Crystal record: CsCaScF6 (P-6)

This crystal was built from NaCaLuF6 (P3; itself a constructed crystal) by replacing Lu by Sc, then replacing Na by K, then replacing K by Cs.

We optimised the atoms and lattice with plane-wave r2SCAN in our DFT code, keeping the symmetry. For comparison we relaxed it with the hybrid HSE06 (our DFT code), PBEsol (our DFT code) and the machine-learned potential PET-MAD-S 1.6.

Computing times, on virtual CPUs of a shared AMD EPYC server
Method | k-points | One run
r2SCAN (our DFT code) | 5×5×8 | 34 s on 1 CPU
PBEsol (our DFT code) | 5×5×8 | 23 s on 1 CPU
revTPSS (VASP) | 5×5×8 | not given
DD-r2SCANH (VASP) | 3×3×5 | not given
HSE06 (our DFT code) | 3×3×5 | 52 s on 1 CPU
PET-MAD-S 1.6 | n/a | under 1 s on 1 CPU
One run is the wall time to compute the 9-atom cell from scratch, at fixed geometry with those k-points, plus any analysis of its bands, orbitals and charges, which differs between methods. One run of DD-r2SCANH (VASP) leaves out the run for its permittivity. Semilocal runs correct the energies, forces and stresses of HSE06 (our DFT code) for a coarse k-mesh, and a single run's time leaves them out.

The HSE06 k-mesh is coarse, which can put its gap about 0.05 eV off.

data_CsCaScF6
_symmetry_space_group_name_H-M 'P-6'
_symmetry_Int_Tables_number 174
_cell_length_a 6.54
_cell_length_b 6.54
_cell_length_c 3.358
_cell_angle_alpha 90
_cell_angle_beta 90
_cell_angle_gamma 120
loop_
_atom_site_label
_atom_site_fract_x
_atom_site_fract_y
_atom_site_fract_z
F1 0.0596 0.5901 0.5
F2 0.4197 0.1618 0
Cs1 0 0 0.5
Ca1 0.3333 0.6667 0
Sc1 0.6667 0.3333 0.5

Ca has 6 F at 2.32 Å.

Property | r2SCAN | HSE06 | PBEsol | PET-MAD-S 1.6
Band gap (eV) | 6.46 | 8.19 | 5.91 | n/a
Formation energy (eV/atom) | −3.859 | −3.698 | −3.584 | −3.881
Volume per atom (Å³) | 13.82 | 14.04 | 13.61 | 13.75
Mean static permittivity | 11.9 | n/a | 13.1 | n/a
Bulk modulus (GPa) | n/a | 71 | 76 | 80
Long-wavelength refractive index | 1.62 | n/a | 1.67 | n/a
Shear modulus (GPa) | n/a | 24 | 27 | 31
Debye temperature from elasticity (K) | n/a | 327 | 346 | 366

In r2SCAN the valence edge is mainly F p; the conduction edge is mainly Sc d. The hybrid DD-r2SCANH in the program VASP disagrees on the band gap, giving 11.16 eV.

At 0 K, r2SCAN finds no imaginary vibration at the zone centre.